Relaxed crystal structures

Cr3O4 (I41/amd), relaxed in r2SCAN:
{"group": "I4_1/amd", "origin": 2, "cell": {"a": 6.182, "c": 7.524}, "sites": [["Cr", "4a", 0, 0.75, 0.125], ["Cr", "8d", 0, 0, 0.5], ["O", "16h", 0, 0.4564, 0.2377]]}

Cr3O4(OH)2 (C2/m), relaxed in r2SCAN:
{"group": "C2/m", "cell": {"a": 14.302, "b": 2.95, "c": 4.427, "beta": 93.64}, "sites": [["Cr", "2a", 0, 0, 0], ["Cr", "4i", 0.3482, 0, 0.4777], ["O", "4i", 0.2132, 0, 0.2866], ["O", "4i", 0.1149, 0, 0.7668], ["O", "4i", 0.4488, 0, 0.7645], ["H", "4i", 0.1872, 0, 0.0711]]}

Cr3O4(OH)F (Cm), relaxed in r2SCAN:
{"group": "Cm", "cell": {"a": 14.2, "b": 2.95, "c": 4.495, "beta": 91.1}, "sites": [["Cr", "2a", 0, 0, 0], ["Cr", "2a", 0.3523, 0, 0.4902], ["Cr", "2a", 0.6486, 0, 0.5023], ["O", "2a", 0.2198, 0, 0.2883], ["F", "2a", 0.7803, 0, 0.7177], ["O", "2a", 0.1107, 0, 0.7406], ["O", "2a", 0.8946, 0, 0.2752], ["O", "2a", 0.4449, 0, 0.7844], ["O", "2a", 0.5548, 0, 0.2174], ["H", "2a", 0.2081, 0, 0.0737]]}

Li2Cr3O6 (C2/m), relaxed in r2SCAN:
{"group": "C2/m", "cell": {"a": 5.001, "b": 8.651, "c": 5.074, "beta": 108.99}, "sites": [["Cr", "2b", 0, 0.5, 0], ["Cr", "4g", 0, 0.1635, 0], ["Li", "4h", 0, 0.6679, 0.5], ["O", "4i", 0.2494, 0, 0.2174], ["O", "8j", 0.2316, 0.3293, 0.2134]]}

Cr5O8 (F-43m), relaxed in r2SCAN:
{"group": "F-43m", "cell": {"a": 8.222}, "sites": [["Cr", "4a", 0, 0, 0], ["Cr", "16e", 0.6204, 0.6204, 0.6204], ["O", "16e", 0.8704, 0.8704, 0.8704], ["O", "16e", 0.3889, 0.3889, 0.3889]]}

Cr3O4(OH)2 (Cm), relaxed in r2SCAN:
{"group": "Cm", "cell": {"a": 14.556, "b": 2.952, "c": 4.395, "beta": 87.39}, "sites": [["Cr", "2a", 0, 0, 0], ["Cr", "2a", 0.3355, 0, 0.4717], ["Cr", "2a", 0.6543, 0, 0.4866], ["O", "2a", 0.2191, 0, 0.246], ["O", "2a", 0.7708, 0, 0.6807], ["O", "2a", 0.1044, 0, 0.7136], ["O", "2a", 0.8927, 0, 0.2512], ["O", "2a", 0.4472, 0, 0.7366], ["O", "2a", 0.5496, 0, 0.2223], ["H", "2a", 0.2218, 0, 0.0243], ["H", "2a", 0.4893, 0, 0.5501]]}

Cr3O4(OH)2 (Cm), relaxed in r2SCAN:
{"group": "Cm", "cell": {"a": 5.125, "b": 8.899, "c": 4.865, "beta": 109.87}, "sites": [["Cr", "2a", 0, 0, 0], ["Cr", "4b", -0.014, 0.3376, 0.0038], ["O", "2a", 0.385, 0, 0.2125], ["O", "4b", 0.4003, 0.3314, 0.2326], ["O", "2a", 0.6047, 0, 0.8284], ["O", "4b", 0.5887, 0.3321, 0.7931], ["H", "4b", 0.4754, 0.3316, 0.4552]]}
